Relaxed structures from a DFT study of atomic H adsorbed on Si(100)-(2×1), with one F on each dimer atom

They can include metastable forms and reference structures, such as a clean host or a free molecule. Learned potentials proposed many of the starting structures, and made any amorphous part.

A slab (F8H17Si56, net moment 1 μB), relaxed in r2SCAN+rVV10 with the first 32 atoms held:
81
Lattice="10.8715 0 0 0 10.8715 0 0 0 27" pbc="T T F"
H 0.805 0.805 5.004
H 6.24 0.804 5
H 1.912 1.912 5.004
H 7.35 1.914 5
H 3.523 3.523 5.004
H 8.957 3.522 5
H 4.63 4.63 5.004
H 10.068 4.632 5
H 0.804 6.24 5
H 6.241 6.241 5.004
H 7.348 7.348 5.004
H 1.914 7.35 5
H 3.522 8.957 5
H 8.959 8.959 5.004
H 4.632 10.068 5
H 10.066 10.066 5.004
Si 0 0 5.927
Si 5.436 0 5.927
Si 2.718 2.718 5.927
Si 8.154 2.718 5.927
Si 0 5.436 5.927
Si 5.436 5.436 5.927
Si 2.718 8.154 5.927
Si 8.154 8.154 5.927
Si 4.077 1.359 7.286
Si 9.513 1.359 7.286
Si 1.359 4.077 7.286
Si 6.795 4.077 7.286
Si 4.077 6.795 7.286
Si 9.513 6.795 7.286
Si 1.359 9.513 7.286
Si 6.795 9.513 7.286
Si 8.133 0.021 8.646
Si 5.458 2.696 8.646
Si 10.861 2.732 8.641
Si 8.166 5.419 8.64
Si 2.697 5.457 8.642
Si 0.018 8.136 8.645
Si 5.422 8.165 8.641
Si 2.735 10.86 8.64
Si 1.371 1.367 9.948
Si 4.076 4.078 9.928
Si 6.787 6.783 9.948
Si 9.511 9.514 9.936
Si 9.508 4.069 10.044
Si 4.085 9.518 10.044
Si 6.795 1.359 10.078
Si 1.359 6.795 10.068
Si -0.001 0.008 11.264
Si 2.735 2.736 11.279
Si 5.419 5.419 11.279
Si 8.146 8.155 11.264
Si 10.849 5.432 11.434
Si 2.723 8.177 11.434
Si 8.165 2.727 11.456
Si 5.427 10.861 11.456
Si 9.56 1.298 12.742
Si 4.02 1.409 12.732
Si 1.371 4.011 12.712
Si 6.745 4.134 12.732
Si 4.143 6.783 12.712
Si 9.456 6.844 12.718
Si 6.856 9.466 12.742
Si 1.31 9.569 12.718
Si 2.216 0.494 13.936
Si 0.496 2.202 13.942
Si 3.02 5.134 13.909
Si 7.66 5.938 13.936
Si 5.953 7.657 13.941
Si 10.387 8.639 13.912
Si 8.678 10.347 13.948
Si 5.489 2.665 14.07
F 6.58 1.574 14.568
H 4.901 3.251 15.302
F 2.612 0.11 15.441
F 0.126 2.606 15.447
F 8.044 5.542 15.441
F 2.567 5.587 15.374
F 5.549 8.028 15.447
F 10.787 8.238 15.412
F 8.386 10.64 15.492

A slab (F8H17Si56, net moment 1 μB), relaxed in r2SCAN+rVV10 with the first 32 atoms held:
81
Lattice="10.8715 0 0 0 10.8715 0 0 0 27" pbc="T T F"
H 0.805 0.805 5.004
H 6.24 0.804 5
H 1.912 1.912 5.004
H 7.35 1.914 5
H 3.523 3.523 5.004
H 8.957 3.522 5
H 4.63 4.63 5.004
H 10.068 4.632 5
H 0.804 6.24 5
H 6.241 6.241 5.004
H 7.348 7.348 5.004
H 1.914 7.35 5
H 3.522 8.957 5
H 8.959 8.959 5.004
H 4.632 10.068 5
H 10.066 10.066 5.004
Si 0 0 5.927
Si 5.436 0 5.927
Si 2.718 2.718 5.927
Si 8.154 2.718 5.927
Si 0 5.436 5.927
Si 5.436 5.436 5.927
Si 2.718 8.154 5.927
Si 8.154 8.154 5.927
Si 4.077 1.359 7.286
Si 9.513 1.359 7.286
Si 1.359 4.077 7.286
Si 6.795 4.077 7.286
Si 4.077 6.795 7.286
Si 9.513 6.795 7.286
Si 1.359 9.513 7.286
Si 6.795 9.513 7.286
Si 8.132 0.023 8.641
Si 5.451 2.703 8.646
Si 10.853 2.736 8.643
Si 8.177 5.415 8.64
Si 2.7 5.455 8.644
Si 0.02 8.133 8.643
Si 5.415 8.174 8.641
Si 2.738 10.849 8.641
Si 1.36 1.355 9.928
Si 4.072 4.079 9.942
Si 6.799 6.798 9.922
Si 9.512 9.517 9.925
Si 6.791 1.362 10.068
Si 9.518 4.079 10.069
Si 1.359 6.791 10.07
Si 4.076 9.51 10.07
Si 8.152 8.16 11.247
Si 2.703 2.721 11.266
Si 5.439 5.446 11.257
Si 0 10.87 11.255
Si 5.429 0.004 11.46
Si 8.154 2.722 11.456
Si 0.004 5.434 11.468
Si 2.715 8.15 11.464
Si 9.568 1.307 12.72
Si 4.012 1.416 12.727
Si 6.737 4.135 12.725
Si 4.13 6.737 12.734
Si 9.461 6.863 12.713
Si 6.846 9.461 12.72
Si 1.299 9.566 12.729
Si 1.406 4.019 12.75
Si 2.211 0.499 13.93
Si 0.495 2.205 13.943
Si 4.927 3.226 13.925
Si 3.232 4.917 13.899
Si 7.651 5.955 13.895
Si 5.934 7.659 13.93
Si 10.356 8.666 13.929
Si 8.649 10.377 13.919
F 10.748 5.367 15.092
F 2.602 0.107 15.435
F 5.344 2.823 15.42
F 8.102 5.568 15.414
F 5.566 8.037 15.445
F 10.714 8.304 15.449
F 8.259 10.766 15.425
F 0.094 2.525 15.461
H 9.943 5.359 15.565
